Relaxed structures: amorphous SiO2/HfO2 with an oxide layer of 75% Cs and 25% Pa

Each slab has the added oxide between SiO2 below and HfO2 above. Learned potentials melted, quenched and relaxed it. DFT then relaxed only its middle, for up to 12 steps.

A slab (Cs6Hf24O104Pa2Si24), relaxed in r2SCAN:
160
Lattice="10.5 0 0 0 10.5 0 0 0 30" pbc="T T F"
O 1.678 7.81 5.004
O 2.26 10.498 5.237
O 1.025 2.388 5.447
O 1.518 5.007 5.502
O 9.948 6.637 5.469
O 4.038 8.484 5.656
O 7.526 5.428 5.775
Si 1.042 6.544 5.786
Si 2.509 8.99 5.762
Si 2.102 1.363 6.112
O 3.497 2.172 6.102
O 5.216 6.1 6.137
O 5.747 3.474 6.177
Si 0.705 3.779 6.222
O 9.637 4.157 6.195
O 5.687 0.768 6.262
Si 9.001 5.64 6.324
Si 6.244 4.941 6.623
Si 4.978 2.168 6.717
Si 4.938 7.596 6.665
O 6.199 8.6 6.937
O 2.074 9.091 7.315
O 1.365 6.654 7.385
Si 6.011 10.142 7.403
O 1.629 1.094 7.661
O 0.963 3.523 7.824
O 8.922 6.267 7.816
O 4.189 7.248 8.033
O 7.383 0.137 8.071
O 9.574 1.588 8.12
O 6.573 4.87 8.23
Si 1.471 7.997 8.31
O 4.911 2.234 8.36
O 4.709 10.22 8.429
Si 0.591 2.062 8.464
O 10.448 8.305 8.737
Si 8.236 1.189 8.939
O 7.423 2.555 9.097
Si 9.293 7.179 9.068
Si 4.648 1.025 9.41
Si 6.984 4.045 9.628
Si 3.96 7.386 9.611
O 7.924 7.812 9.676
O 2.42 8.011 9.653
O 0.723 1.94 10.055
O 10.106 6.287 10.146
O 5.214 8.244 10.238
O 3.342 1.339 10.315
O 8.62 0.583 10.414
O 3.836 5.994 10.353
O 8.366 4.413 10.457
O 5.758 0.727 10.578
O 5.694 3.745 10.576
Si 6.636 7.526 10.673
O 6.327 5.981 10.819
Si 9.56 5.199 11.247
O 3.385 3.88 11.335
Si 4.788 4.992 11.299
O 0.306 4.118 11.447
Si 0.555 2.553 11.523
Si 3.317 2.344 11.614
Si 8.546 1.025 11.96
Cs 0.38 8.464 11.976
O 7.116 8.155 12.085
Si 5.803 1.065 12.155
O 7.217 1.865 12.38
O 9.857 1.853 12.374
O 1.872 2.11 12.376
O 9.415 5.942 12.627
O 4.474 1.82 12.664
O 4.783 5.323 12.865
O 8.553 10.193 12.901
O 5.926 10.249 13.107
Si 7.222 9.252 13.237
Cs 2.085 5.233 13.683
Cs 7.18 5.411 14.174
O 7.388 8.616 14.668
Cs 3.555 8.478 15.578
Cs 10.213 1.224 15.654
Cs 5.235 2.419 16.196
O 5.758 6.909 16.489
Pa 7.076 8.281 16.876
O 1.554 6.623 17.034
O 1.361 9.652 17.037
O 5.611 9.988 17.037
O 8.89 6.804 17.106
O 8.885 9.549 17.139
Hf 0.104 8.018 17.356
O 10.486 1.21 18.635
O 3.538 1.34 18.564
O 10.386 4.207 18.573
O 7.102 1.334 18.698
O 3.608 4.175 18.697
O 6.998 4.188 18.751
Hf 1.954 5.662 18.825
O 3.707 6.691 18.809
Hf 1.849 0.017 18.916
O 6.94 6.713 18.856
O 3.555 9.338 18.878
Hf 5.268 0.1 18.967
Hf 8.737 5.585 18.962
O 0.063 6.651 18.972
O 0.019 9.178 19.05
O 7.056 9.295 18.997
Hf 8.753 0.085 19.113
Hf 5.301 5.484 19.234
Pa 0.051 2.845 20.201
Hf 3.546 2.774 20.202
Hf 7.023 2.78 20.255
O 1.849 1.613 20.4
O 5.276 1.694 20.413
Hf 3.589 8.057 20.413
O 8.756 1.639 20.548
O 1.891 6.877 20.531
Hf 7.024 7.997 20.508
O 8.761 6.876 20.591
Hf 0.094 7.928 20.566
O 1.806 4.196 20.657
O 8.764 4.223 20.726
O 5.284 4.191 20.803
O 5.297 6.863 20.758
O 1.808 9.433 20.812
O 5.291 9.449 20.813
O 8.784 9.447 20.873
O 0.044 3.081 22.522
O 3.541 3.08 22.518
O 7.044 3.08 22.52
O 0.044 8.335 22.506
O 3.543 8.33 22.507
O 7.04 8.332 22.508
O 0.043 0.361 22.703
O 3.542 0.356 22.702
O 7.043 0.356 22.706
O 0.043 5.607 22.702
O 3.543 5.604 22.713
O 7.044 5.604 22.711
Hf 1.792 4.489 23.002
Hf 5.293 4.49 23.003
Hf 8.794 4.489 23.004
Hf 1.792 9.742 22.989
Hf 5.291 9.74 22.988
Hf 8.793 9.743 22.988
Hf 0.043 1.823 24.102
Hf 3.543 1.822 24.098
Hf 7.043 1.822 24.1
Hf 0.044 7.077 24.089
Hf 3.543 7.078 24.094
Hf 7.044 7.079 24.094
O 1.793 0.673 24.52
O 5.291 0.673 24.518
O 8.793 0.673 24.522
O 1.794 3.115 24.474
O 5.292 3.115 24.473
O 8.792 3.115 24.476
O 1.788 5.928 24.524
O 5.293 5.928 24.527
O 8.797 5.929 24.524
O 1.792 8.368 24.46
O 5.291 8.369 24.461
O 8.789 8.368 24.457

A slab (Cs6Hf24O104Pa2Si24), relaxed in r2SCAN:
160
Lattice="10.5 0 0 0 10.5 0 0 0 30" pbc="T T F"
O 0.426 2.668 5.002
O 3.056 2.138 5.124
O 5.72 2.302 5.067
O 8.345 2.953 5.154
O 6.562 4.777 5.632
Si 6.883 3.196 5.762
Si 4.426 1.811 5.915
Si 9.728 3.36 5.862
Si 1.737 2.535 5.957
O 10.031 4.957 5.987
O 4.343 6.039 5.957
O 3.531 8.483 6.035
O 1.696 6.511 6.136
O 4.562 0.267 6.291
Si 3.181 6.99 6.537
O 1.871 3.975 6.726
Si 5.746 5.693 6.681
Si 0.891 5.282 6.827
O 1.403 1.349 7.034
O 6.633 6.939 7.169
Si 4.098 9.515 7.158
O 4.299 2.592 7.338
O 6.863 2.815 7.357
O 9.836 2.84 7.417
O 9.449 0.381 7.891
Si 0.095 1.511 7.989
O 5.412 4.876 8.043
O 5.341 8.984 8.047
Si 5.512 3.273 8.157
O 3.284 7.019 8.171
O 7.892 8.933 8.219
O 2.936 9.624 8.309
O 0.522 5.616 8.366
Si 6.588 8.017 8.373
Si 8.485 10.211 9.03
Si 1.976 6.365 9.096
O 0.49 1.653 9.534
O 5.45 2.957 9.702
O 1.507 7.758 9.742
O 7.289 0.637 9.787
O 6.506 7.324 9.803
Si 2.532 9.06 9.752
O 2.582 5.219 10.056
O 9.374 9.724 10.291
O 1.73 10.212 10.457
O 3.884 8.645 10.557
Cs 9.585 4.112 10.67
O 2.058 2.778 10.867
Si 1.481 1.218 11.029
Si 5.764 3.701 11.107
O 6.582 5.095 11.122
Si 2.725 4.147 11.302
Si 6.706 6.725 11.276
Si 6.823 0.999 11.354
O 6.817 2.62 11.718
O 5.362 0.522 11.845
O 4.303 3.979 11.755
O 8.172 7.086 11.811
Si 9.496 10.279 11.808
O 0.092 0.985 11.973
Si 4.058 8.075 12.058
O 5.491 7.28 12.204
O 8.028 0.378 12.254
O 2.701 0.96 12.313
O 2.847 7.062 12.298
O 0.163 6.605 12.461
O 1.903 4.715 12.566
O 9.768 9.036 12.797
Si 4.08 0.409 12.947
Si 9.327 7.431 12.986
Si 1.646 6.283 13.082
O 4.019 9.257 13.147
O 4.396 0.978 14.407
O 8.806 7.111 14.413
O 1.804 6.4 14.626
Cs 4.491 5.03 14.741
Cs 0.702 0.495 15.016
Cs 7.073 9.455 15.061
Cs 0.004 4.292 15.31
O 8.63 1.632 15.941
O 2.726 2.903 16.106
O 5.662 3.12 16.44
Pa 4.042 1.612 16.664
Cs 2.323 7.814 16.888
O 2.492 0.17 17.291
O 5.853 0.548 17.346
Pa 7.544 2.556 17.255
O 8.905 4.233 17.618
O 0.641 6.375 19.032
O 4.019 1.248 19.078
O 7.798 1.198 19.075
O 6.833 3.538 19.082
O 3.994 6.408 19.127
O 0.411 1.14 19.159
O 3.947 3.918 19.25
O 7.448 6.161 19.215
O 0.484 9.145 19.159
O 4.081 9.201 19.164
O 7.554 9.162 19.226
Hf 2.235 0.014 19.32
O 0.666 3.906 19.285
Hf 9.428 5.183 19.309
Hf 5.764 10.417 19.364
Hf 5.664 5.204 19.632
Hf 2.293 5.171 19.666
Hf 9.322 10.406 19.664
Hf 0.505 2.497 20.706
Hf 4.019 2.519 20.712
Hf 7.512 7.712 20.679
Hf 0.549 7.782 20.673
Hf 4.021 7.862 20.699
O 5.8 1.347 20.842
Hf 7.495 2.498 20.757
O 9.317 6.685 20.809
O 2.264 1.421 20.856
O 9.136 3.919 20.949
O 2.272 6.645 21.02
O 5.726 6.654 21.026
O 9.257 1.355 21.101
O 2.279 9.187 21.081
O 5.763 9.157 21.128
O 2.294 3.912 21.239
O 5.739 3.925 21.24
O 9.295 9.141 21.206
O 0.508 2.771 22.845
O 4.01 2.771 22.842
O 7.518 2.769 22.846
O 0.508 8.022 22.835
O 4.009 8.023 22.835
O 7.513 8.018 22.837
O 0.508 0.049 23.029
O 4.012 0.049 23.031
O 7.511 0.046 23.026
O 0.506 5.296 23.037
O 4.008 5.295 23.038
O 7.51 5.295 23.038
Hf 2.256 4.182 23.328
Hf 5.758 4.183 23.329
Hf 9.258 4.178 23.332
Hf 2.258 9.435 23.315
Hf 5.76 9.432 23.319
Hf 9.259 9.429 23.315
Hf 0.508 1.514 24.425
Hf 4.011 1.518 24.424
Hf 7.511 1.511 24.424
Hf 0.507 6.77 24.421
Hf 4.006 6.771 24.422
Hf 7.509 6.768 24.424
O 2.259 0.367 24.844
O 5.763 0.367 24.847
O 9.257 0.362 24.845
O 2.26 2.808 24.799
O 5.758 2.809 24.799
O 9.259 2.806 24.807
O 2.255 8.062 24.788
O 5.755 8.063 24.794
O 9.259 8.061 24.793
O 2.256 5.621 24.852
O 5.758 5.623 24.851
O 9.256 5.619 24.855

A slab (Cs6Hf24O104Pa2Si24), relaxed in r2SCAN:
160
Lattice="10.5 0 0 0 10.5 0 0 0 31" pbc="T T F"
O 8.34 2.939 5.479
O 9.342 5.638 5.718
O 2.795 9.296 5.909
O 0.24 7.899 6.042
O 4.373 0.968 6.067
O 0.444 3.66 6.077
Si 9.357 4.074 6.165
O 2.63 5.498 6.183
O 7.881 7.636 6.439
O 5.598 9.187 6.489
O 5.832 3.13 6.607
Si 9.432 7.019 6.586
Si 4.148 9.952 6.614
O 2.979 3.093 6.684
Si 1.805 4.212 6.809
O 5.072 6.774 6.777
Si 1.552 8.604 6.782
Si 4.413 2.364 6.915
Si 7.42 2.819 6.887
Si 6.339 7.835 7.053
Si 3.541 6.37 7.232
O 8.438 3.956 7.563
O 2.469 7.542 7.646
O 0.802 9.751 7.645
O 7.462 1.465 7.82
O 9.897 6.681 8.126
O 3.784 10.035 8.207
O 1.189 4.68 8.266
O 4.423 2.023 8.504
O 3.766 5.393 8.506
O 6.7 7.83 8.631
Si 0.62 0.262 8.885
O 9.77 1.144 8.871
O 1.883 1.278 8.885
Si 3.447 0.871 9.068
Si 0.252 5.694 9.127
Si 8.202 1.289 9.275
O 7.535 10.405 9.774
O 9.754 4.665 9.944
Si 3.771 6.263 10.071
O 7.711 2.464 10.241
Si 6.758 7.232 10.152
O 0.983 9.74 10.175
O 0.903 6.452 10.342
O 2.951 7.72 10.304
O 5.245 6.811 10.426
O 7.545 5.851 10.507
O 3.804 0.861 10.63
Si 1.904 8.707 11.095
Si 8.781 5.039 11.172
O 3.37 5.149 11.15
O 7.396 8.371 11.182
Si 7.351 10.009 11.325
Si 7.807 2.304 11.861
O 8.368 0.711 12.008
Si 0.563 6.46 11.959
Si 3.128 0.635 12.054
O 2.789 9.595 12.145
O 8.539 3.732 12.159
O 9.505 6.107 12.174
O 0.907 8.01 12.193
O 5.995 10.28 12.166
O 1.988 1.661 12.578
O 6.463 2.297 12.745
Si 3.097 5.278 12.794
O 1.423 5.414 12.807
O 4.166 1.171 13.291
Si 5.863 0.899 13.392
O 3.37 3.776 13.407
O 3.802 6.436 13.53
Si 2.846 2.342 13.839
Cs 6.338 7.36 14.057
O 6.358 0.455 14.782
O 2.362 2.036 15.278
Cs 10.22 4.342 15.417
O 7.961 6.184 15.871
Cs 4.356 9.524 16.491
Cs 9.579 10.198 16.601
Cs 6.739 2.9 16.767
O 4.059 3.913 17.071
Cs 2.658 6.406 17.181
Pa 2.821 2.526 17.695
Pa 8.058 6.55 17.831
O 9.116 4.682 17.926
O 6.131 7.716 17.936
O 9.81 7.787 17.939
O 4.58 1.206 18.021
O 1.324 4.012 18.134
O 1.183 1.301 18.28
Hf 10.425 4.55 19.543
O 6.637 5.81 19.612
O 6.447 2.72 19.693
O 1.193 6.306 19.654
O 4 9.495 19.683
O 1.254 9.552 19.747
O 6.481 9.789 19.696
O 9.214 9.793 19.711
O 9.539 2.603 19.783
O 3.781 2.88 19.786
O 4.066 6.141 19.781
O 9.161 6.282 19.865
Hf 5.376 7.936 19.853
Hf 0.078 0.792 19.978
Hf 5.282 0.887 19.956
Hf 0.008 7.962 20.03
Hf 5.297 4.384 20.214
O 1.471 4.247 21.073
Hf 7.994 2.656 21.246
Hf 2.597 6.174 21.214
Hf 2.698 9.56 21.235
O 1.539 1.047 21.305
O 6.795 7.86 21.288
Hf 7.879 9.725 21.254
Hf 2.646 2.713 21.424
Hf 7.855 6.063 21.368
O 6.801 0.985 21.481
O 1.519 7.88 21.562
O 4.061 0.893 21.651
O 9.311 0.911 21.74
O 6.691 4.351 21.673
O 9.253 4.433 21.653
O 4.042 7.901 21.708
O 9.296 8.008 21.73
O 3.994 4.439 21.804
O 2.896 2.675 23.406
O 8.148 2.675 23.396
O 2.897 6.174 23.407
O 8.148 6.174 23.396
O 2.896 9.676 23.407
O 8.147 9.676 23.396
O 0.174 2.672 23.596
O 5.422 2.67 23.601
O 0.175 6.172 23.594
O 5.422 6.169 23.599
O 0.174 9.67 23.598
O 5.422 9.67 23.601
Hf 4.309 0.921 23.893
Hf 9.561 0.921 23.881
Hf 4.309 4.42 23.892
Hf 9.561 4.421 23.881
Hf 4.31 7.92 23.891
Hf 9.562 7.92 23.881
Hf 1.644 2.67 24.989
Hf 6.898 2.669 24.983
Hf 1.643 6.17 24.988
Hf 6.898 6.169 24.982
Hf 1.644 9.669 24.989
Hf 6.898 9.669 24.983
O 0.497 0.92 25.409
O 2.938 0.924 25.365
O 5.751 0.919 25.414
O 8.191 0.923 25.353
O 0.497 4.421 25.41
O 2.938 4.42 25.364
O 5.751 4.42 25.414
O 8.191 4.422 25.351
O 0.496 7.919 25.411
O 2.939 7.923 25.363
O 5.75 7.919 25.414
O 8.19 7.922 25.35

A slab (Cs6Hf24O104Pa2Si24), relaxed in r2SCAN:
160
Lattice="10.5 0 0 0 10.5 0 0 0 30" pbc="T T F"
O 6.88 1.986 5.144
O 9.453 3.037 5.134
O 0.9 5.006 5.238
O 8.8 5.603 5.359
O 7.811 8.13 5.379
O 8.746 0.333 5.517
O 3.539 5.602 5.535
O 6.226 5.941 5.638
Si 8.409 1.913 5.72
O 1.839 7.519 5.748
O 4.389 0.881 5.797
O 4.967 3.49 5.843
Si 9.922 4.499 5.754
Si 2.026 5.938 6.001
Si 7.684 6.596 5.981
O 2.057 10.131 6.049
Si 5.539 1.998 6.067
O 10.185 8.838 6.067
Si 8.664 9.329 6.128
Si 4.941 5.082 6.154
Si 1.22 8.806 6.491
Si 3.386 0.126 6.838
O 8.416 2.32 7.291
O 10.035 4.465 7.383
O 3.985 9.291 7.524
O 5.978 1.661 7.613
O 1.813 5.718 7.602
O 7.998 6.759 7.595
O 8.048 9.364 7.648
O 4.933 5.23 7.757
O 3.024 1.074 8.081
O 1.264 8.725 8.112
O 1.68 3.224 8.18
Si 0.859 4.606 8.297
O 5.887 7.891 8.306
Si 7.259 2.281 8.406
Si 7.469 8.053 8.447
Si 4.512 8.521 8.825
Si 2.728 2.345 9.024
O 6.675 3.685 9.007
Si 5.158 4.333 9.068
O 4.124 3.128 9.214
O 3.56 7.314 9.278
O 10.14 10.142 9.464
O 7.933 1.386 9.601
Si 0.794 8.978 9.631
O 0.422 4.985 9.786
O 7.807 8.109 10.043
O 4.816 9.534 10.043
O 0.354 7.548 10.247
Si 9.204 0.639 10.339
O 4.976 5.309 10.352
O 2.126 2.117 10.495
Si 3.859 6.477 10.641
O 1.915 9.544 10.658
Si 0.831 6.121 10.913
O 10.068 1.815 11.031
O 2.443 5.925 11.113
Cs 8.161 4.422 11.341
O 8.631 10.164 11.505
Si 7.808 8.76 11.554
Si 4.855 9.09 11.614
Si 1.047 2.116 11.728
O 4.511 7.506 11.687
O 6.369 9.255 12.115
O 0.088 5.83 12.252
Si 2.174 9.856 12.259
O 3.811 10.022 12.404
O 1.468 0.791 12.589
O 8.413 7.741 12.623
O 0.93 3.347 12.705
O 1.645 8.808 13.307
O 8.52 5.318 13.885
Si 8.703 6.905 14.022
Hf 0.124 4.754 14.088
Cs 9.461 0.076 14.389
O 4.076 7.173 14.503
O 10.239 6.998 14.599
Pa 2.347 7.535 15.144
O 9.957 3.228 15.154
O 1.603 5.321 15.267
O 7.972 7.583 15.302
Cs 2.369 1.355 15.664
Cs 5.575 5.05 16.485
O 3.069 9.159 16.531
O 0.754 8.231 16.621
Hf 9.51 7.309 16.683
Cs 5.927 9.111 16.701
O 9.815 1.167 16.937
Hf 9.355 3.199 17.049
O 9.657 5.359 17.038
O 2.82 3.576 17.203
O 2.898 6.675 17.22
O 7.494 2.874 17.395
Pa 1.715 4.965 17.818
O 8.771 8.778 17.839
Hf 2.287 8.48 18.215
Hf 9.532 0.024 18.445
O 0.163 3.431 18.639
O 5.915 6.883 18.712
O 0.835 6.821 18.898
O 0.89 10.058 18.91
O 6.207 0.424 18.966
O 5.144 3.281 19.01
Hf 6.891 2.371 19.3
O 3.357 9.794 19.456
O 8.822 1.398 19.645
O 3.205 7.347 19.83
O 2.69 4.782 19.973
O 8.091 3.805 20.142
Cs 8.431 6.817 20.21
Hf 5.048 6.876 20.343
Hf 4.997 0.034 20.434
Hf 9.873 3.206 20.556
Hf 4.107 3.422 20.63
Hf 1.807 0.055 20.697
O 3.289 1.466 20.697
Hf 1.6 6.605 20.738
O 0.556 1.557 21.115
O 5.809 1.804 21.137
O 0.328 5.028 21.124
O 5.653 8.683 21.09
O 5.374 5.044 21.15
O 1.094 8.574 21.154
O 4.346 3.337 22.782
O 9.595 3.332 22.773
O 4.346 6.837 22.781
O 9.594 6.836 22.774
O 4.347 10.339 22.781
O 9.596 10.337 22.778
O 1.626 3.338 22.969
O 6.875 3.339 22.975
O 1.625 6.837 22.974
O 6.875 6.84 22.981
O 1.627 10.336 22.972
O 6.877 10.341 22.976
Hf 0.511 1.586 23.255
Hf 5.761 1.59 23.265
Hf 0.513 5.085 23.256
Hf 5.763 5.089 23.266
Hf 0.513 8.587 23.257
Hf 5.764 8.591 23.264
Hf 3.097 3.337 24.364
Hf 8.351 3.337 24.362
Hf 3.1 6.836 24.366
Hf 8.353 6.837 24.365
Hf 3.099 10.336 24.364
Hf 8.35 10.339 24.364
O 4.397 1.587 24.741
O 9.649 1.588 24.734
O 4.397 5.088 24.74
O 9.649 5.085 24.73
O 4.397 8.586 24.737
O 9.649 8.582 24.733
O 1.954 1.589 24.78
O 7.206 1.59 24.789
O 1.954 5.087 24.786
O 7.208 5.088 24.791
O 1.955 8.588 24.787
O 7.207 8.593 24.791

A slab (Cs6Hf24O104Pa2Si24), relaxed in r2SCAN:
160
Lattice="10.5 0 0 0 10.5 0 0 0 31" pbc="T T F"
O 8.882 0.385 5.354
O 0.942 1.291 5.448
O 3.593 0.827 5.581
O 0.524 9.231 5.577
O 6.196 0.616 5.667
O 0.556 6.672 5.809
Si 10.387 0.167 5.934
O 7.774 2.646 6.147
O 2.601 3.229 6.09
Si 7.65 1.052 6.2
Si 2.325 1.642 6.191
O 9.667 4.363 6.306
O 2.803 8.039 6.313
Si 1.197 8.036 6.43
O 5.389 7.23 6.496
Si 4.857 0.524 6.565
O 7.023 5.058 6.57
Si 8.195 3.984 6.926
O 4.294 5.002 6.901
Si 0.125 5.529 6.875
Si 5.708 5.776 7.158
Si 4.173 8.086 7.174
Si 2.924 4.26 7.305
O 4.696 9.592 7.266
O 10.269 0.291 7.545
O 1.544 5.079 7.535
O 7.701 0.554 7.752
O 2.305 1.253 7.794
O 4.858 1.587 7.823
O 9.619 6.216 7.969
O 0.794 8.129 8.027
O 8.791 8.791 8.449
O 8.339 3.732 8.523
Si 8.999 10.402 8.455
Si 3.509 1.893 8.7
O 3.242 3.494 8.71
O 5.988 5.991 8.746
O 3.883 7.493 8.668
Si 9.894 7.629 8.705
Si 5.06 6.961 9.676
O 9.426 0.396 9.912
O 10.495 3.679 10.117
Si 8.841 3.782 10.085
O 5.873 8.303 10.094
O 3.667 1.344 10.191
O 9.882 7.371 10.32
Cs 1.921 9.411 10.463
O 8.368 5.229 10.745
O 4.312 6.179 10.833
O 8.197 2.482 10.853
Si 8.646 0.932 11.255
O 7.345 10.384 11.311
Si 8.841 6.66 11.412
Si 6.527 8.973 11.434
O 4.223 3.629 11.534
Si 0.956 3.719 11.46
O 1.987 4.985 11.462
Si 3.537 2.178 11.618
O 1.898 2.391 11.709
O 7.643 7.741 11.795
Si 3.614 5.124 11.887
O 5.239 9.286 12.387
O 9.591 0.865 12.526
O 10.305 3.773 12.6
O 4.33 1.319 12.719
O 9.663 6.298 12.772
O 2.565 10.043 13.141
O 3.877 5.595 13.347
Si 4.17 10.271 13.374
Si 9.886 4.912 13.678
Cs 1.881 7.434 14.104
Pa 0.591 0.446 14.365
O 8.653 4.649 14.64
O 0.722 4.984 14.631
O 9.729 9.449 14.567
Cs 6.533 7.611 14.742
Cs 7.249 1.002 14.807
O 4.718 10.102 14.828
O 1.43 2.41 14.861
Cs 5.128 3.887 15.209
Si 1.268 3.811 15.671
O 1.301 9.82 15.968
O 9.868 1.063 16.081
O 9.903 7.054 16.25
O 2.585 4.245 16.442
O 10.479 3.712 16.738
Hf 9.084 5.348 16.651
O 7.119 5.612 16.695
O 7.727 9.425 16.815
Pa 9.824 9.13 16.881
Cs 3.519 7.63 17.334
Hf 0.065 1.873 17.851
O 4.714 5.097 18.137
O 1.972 2.091 18.191
O 10.035 0.068 18.527
Hf 3.103 4.055 18.523
O 4.466 2.423 18.649
O 8.799 5.317 18.626
Hf 6.543 5.655 18.608
O 8.924 8.132 18.685
Hf 6.994 9.298 18.713
O 5.231 10.389 18.708
Hf 3.373 0.612 18.783
O 1.858 5.619 18.765
O 6.08 7.565 18.783
O 2.142 9.565 18.774
O 7.584 0.807 18.979
O 6.896 3.693 19.241
O 9.799 2.541 19.54
Hf 6.112 1.958 19.679
Hf 8.729 4.068 20.368
Hf 9.089 0.596 20.498
Hf 9.109 7.227 20.477
O 3.056 4.222 20.606
O 3.279 0.453 20.696
Hf 1.729 5.946 20.68
O 0.508 7.755 20.734
Hf 1.807 9.318 20.735
O 7.861 9.269 20.703
O 10.23 5.387 20.766
O 7.497 5.848 20.758
O 3.078 7.526 20.793
O 7.793 2.21 21.033
O 0.382 0.128 21.065
O 5.279 2.205 21.635
O 5.103 5.775 22.05
O 5.173 9.269 22.007
O 8.531 0.443 22.54
Hf 4.009 4.034 22.513
O 8.534 4.083 22.481
O 8.57 7.504 22.48
Hf 4.121 0.534 22.622
O 2.621 5.715 22.627
Hf 4.168 7.525 22.574
O 2.705 9.337 22.646
O 2.892 2.265 22.716
Hf 7.049 2.271 22.891
Hf 7.049 5.774 22.89
Hf 7.049 9.272 22.894
O 6.159 0.522 23.516
O 0.134 2.262 23.547
O 6.161 4.022 23.509
O 0.134 5.768 23.55
O 6.159 7.522 23.517
O 0.133 9.266 23.559
Hf 9.571 0.52 24.263
Hf 9.573 4.02 24.25
Hf 9.571 7.52 24.259
O 3.212 0.518 24.436
O 3.214 4.022 24.435
O 3.216 7.52 24.447
Hf 1.885 2.267 24.483
Hf 1.886 5.769 24.485
Hf 1.886 9.266 24.489
O 8.357 2.27 24.61
O 8.355 5.764 24.606
O 8.355 9.266 24.616
O 0.846 0.52 25.332
O 0.846 4.015 25.323
O 0.845 7.514 25.331

A slab (Cs6Hf24O104Pa2Si24), relaxed in r2SCAN:
160
Lattice="10.5 0 0 0 10.5 0 0 0 30" pbc="T T F"
O 8.595 2.858 5.131
O 0.786 3.398 5.307
O 10.207 0.818 5.395
O 5.875 2.416 5.452
O 2.65 5.409 5.469
O 3.262 2.797 5.605
Si 10.053 2.413 5.733
O 3.583 8.041 5.679
O 1.741 9.798 5.671
O 4.184 0.282 5.891
Si 7.246 3.088 6.032
Si 2.167 3.931 6.01
Si 4.482 1.883 6.136
O 9.866 8.601 6.089
O 5.073 6.066 6.243
Si 0.245 10.005 6.205
O 7.181 4.684 6.314
Si 3.532 6.531 6.283
O 7.477 7.368 6.28
Si 3.209 9.513 6.266
Si 6.567 6.095 6.817
Si 8.673 8.107 7.113
O 10.048 2.59 7.343
O 7.49 2.323 7.441
O 2.063 4.099 7.644
O 4.572 2.184 7.725
O 2.935 6.519 7.803
O 0.291 10.341 7.795
O 3.147 9.309 7.869
O 8.343 9.506 7.908
Si 8.811 2.454 8.363
O 6.499 6.269 8.438
O 8.938 7.068 8.382
Si 2.335 5.307 8.715
Si 9.527 10.202 8.805
Si 4.625 1.426 9.235
O 4.907 10.334 9.18
O 8.977 1.146 9.284
O 8.883 3.781 9.256
Si 3.76 9.146 9.297
O 0.979 5.74 9.49
Si 7.656 6.872 9.451
O 3.446 5.034 9.889
O 4.662 7.993 9.98
O 2.294 8.877 10.008
O 5.832 2.133 10.061
O 10.108 9.441 10.081
O 3.27 1.286 10.253
O 7.513 8.266 10.254
O 7.707 5.679 10.57
Si 8.565 4.313 10.735
Si 0.938 9.022 10.881
Si 0.648 5.933 11.076
O 7.187 0.261 11.421
Si 6.714 1.81 11.409
O 7.836 3.059 11.502
O 9.913 4.924 11.466
Si 3.457 5.287 11.506
O 0.584 7.52 11.45
Si 4.686 8.169 11.605
Si 2.942 0.436 11.663
Si 7.5 9.109 11.721
O 1.419 10.306 11.821
O 1.891 5.343 11.934
O 3.902 9.607 11.912
O 4.097 6.702 12.069
O 4.151 4.021 12.201
O 6.09 8.418 12.324
O 5.773 2.053 12.722
O 8.677 8.913 12.709
O 3.182 1.536 12.825
Si 4.328 2.688 13.165
Cs 6.831 5.121 13.915
Cs 1.178 3.698 14.379
O 4.205 3.114 14.663
Cs 7.411 0.359 15.174
O 9.223 2.595 15.556
Cs 1.221 0.344 15.692
Cs 9.534 7.76 15.652
Cs 4.103 7.735 15.808
O 5.381 5.224 16.435
O 8.021 5.48 16.36
O 0.118 5.188 16.461
Hf 4.222 3.577 16.701
O 2.828 5.125 16.693
O 5.908 2.203 16.781
Hf 9.137 3.914 16.904
O 7.038 8.02 17.13
O 2.552 2.404 17.175
O 1.806 7.954 17.304
Hf 6.68 6.101 17.691
Pa 1.397 5.74 18.045
O 7.854 0.171 18.46
O 10.403 3.283 18.454
O 2.596 0.075 18.631
O 4.944 3.57 18.642
O 7.871 3.842 18.631
O 5.089 7.358 18.59
O 5.326 0.015 18.728
O 0.144 0.158 18.68
Pa 6.528 1.929 18.737
O 10.292 7.341 18.651
Hf 1.558 1.932 18.879
Hf 6.621 8.905 18.945
Hf 1.399 8.911 19.052
O 2.237 4.021 19.378
O 7.522 6.652 19.47
O 2.307 6.743 19.625
Hf 9.236 0.171 20.148
Hf 3.931 0.108 20.23
Hf 9.335 3.505 20.206
Hf 4.11 7.239 20.318
Hf 9.212 7.228 20.299
O 8.08 9.006 20.348
O 8.05 1.887 20.371
Hf 3.907 3.607 20.351
O 2.81 1.814 20.455
O 2.843 8.943 20.511
O 10.107 5.355 20.645
O 0.082 1.942 20.696
O 5.299 1.923 20.682
O 0.059 8.934 20.735
O 5.37 8.891 20.741
O 4.881 5.391 20.774
O 4.081 0.152 22.41
O 9.332 0.158 22.404
O 4.078 3.655 22.407
O 9.326 3.657 22.405
O 9.329 7.149 22.407
O 4.08 7.156 22.41
O 1.357 0.151 22.605
O 6.609 0.152 22.596
O 1.355 3.652 22.61
O 6.605 3.652 22.597
O 1.357 7.146 22.608
O 6.607 7.153 22.598
Hf 0.243 1.901 22.891
Hf 5.491 1.901 22.888
Hf 0.241 5.399 22.897
Hf 5.491 5.402 22.887
Hf 0.244 8.899 22.89
Hf 5.491 8.902 22.891
Hf 2.828 0.149 23.995
Hf 8.078 0.152 23.987
Hf 2.829 3.65 23.996
Hf 8.075 3.651 23.988
Hf 2.829 7.148 23.997
Hf 8.076 7.151 23.989
O 1.68 1.9 24.422
O 4.122 1.901 24.361
O 6.928 1.902 24.414
O 9.37 1.904 24.36
O 1.682 5.399 24.428
O 4.125 5.402 24.364
O 6.929 5.402 24.413
O 9.37 5.401 24.369
O 1.68 8.898 24.42
O 4.122 8.904 24.367
O 6.93 8.902 24.415
O 9.37 8.905 24.357
